Relaxed crystal structures

BC6N (R3m), relaxed in r2SCAN:
{"group": "R3m", "cell": {"a": 2.526, "c": 24.892}, "sites": [["C", "3a", 0, 0, 0], ["B", "3a", 0, 0, 0.0647], ["N", "3a", 0, 0, 0.7539], ["C", "3a", 0, 0, 0.8143], ["C", "3a", 0, 0, 0.5014], ["C", "3a", 0, 0, 0.5634], ["C", "3a", 0, 0, 0.2507], ["C", "3a", 0, 0, 0.3127]]}

B7C6N7 (R3m), relaxed in r2SCAN:
{"group": "R3m", "cell": {"a": 2.544, "c": 62.356}, "sites": [["C", "3a", 0, 0, 0], ["B", "3a", 0, 0, 0.0261], ["N", "3a", 0, 0, 0.7015], ["B", "3a", 0, 0, 0.7261], ["N", "3a", 0, 0, 0.4015], ["B", "3a", 0, 0, 0.4261], ["N", "3a", 0, 0, 0.1016], ["B", "3a", 0, 0, 0.1261], ["N", "3a", 0, 0, 0.8016], ["B", "3a", 0, 0, 0.8261], ["N", "3a", 0, 0, 0.5016], ["B", "3a", 0, 0, 0.5261], ["N", "3a", 0, 0, 0.2016], ["B", "3a", 0, 0, 0.2262], ["N", "3a", 0, 0, 0.9014], ["C", "3a", 0, 0, 0.926], ["C", "3a", 0, 0, 0.6006], ["C", "3a", 0, 0, 0.6256], ["C", "3a", 0, 0, 0.3003], ["C", "3a", 0, 0, 0.3253]]}

B2CO (P-4m2), relaxed in r2SCAN:
{"group": "P-4m2", "cell": {"a": 2.648, "c": 3.661}, "sites": [["C", "1a", 0, 0, 0], ["O", "1c", 0.5, 0.5, 0.5], ["B", "2g", 0, 0.5, 0.2279]]}

B2CO (Amm2), relaxed in r2SCAN:
{"group": "Amm2", "cell": {"a": 2.62, "b": 2.787, "c": 7.943}, "sites": [["B", "2a", 0, 0, 0], ["O", "2b", 0.5, 0, 0.1128], ["B", "2b", 0.5, 0, 0.2897], ["C", "2a", 0, 0, 0.3895]]}

B2CO (Pm), relaxed in r2SCAN:
{"group": "Pm", "cell": {"a": 2.786, "b": 2.619, "c": 3.967, "beta": 101.44}, "sites": [["B", "1a", 0, 0, 0], ["O", "1b", 0.0727, 0.5, 0.2314], ["B", "1b", 0.3387, 0.5, 0.5742], ["C", "1a", 0.4468, 0, 0.7739]]}

B2CO (Pmn21), relaxed in r2SCAN:
{"group": "Pmn2_1", "cell": {"a": 2.608, "b": 5.785, "c": 3.814}, "sites": [["B", "2a", 0, 0.1192, 0], ["O", "2a", 0, 0.9349, 0.7087], ["C", "2a", 0, 0.3744, 0.8527], ["B", "2a", 0, 0.5515, 0.1764]]}
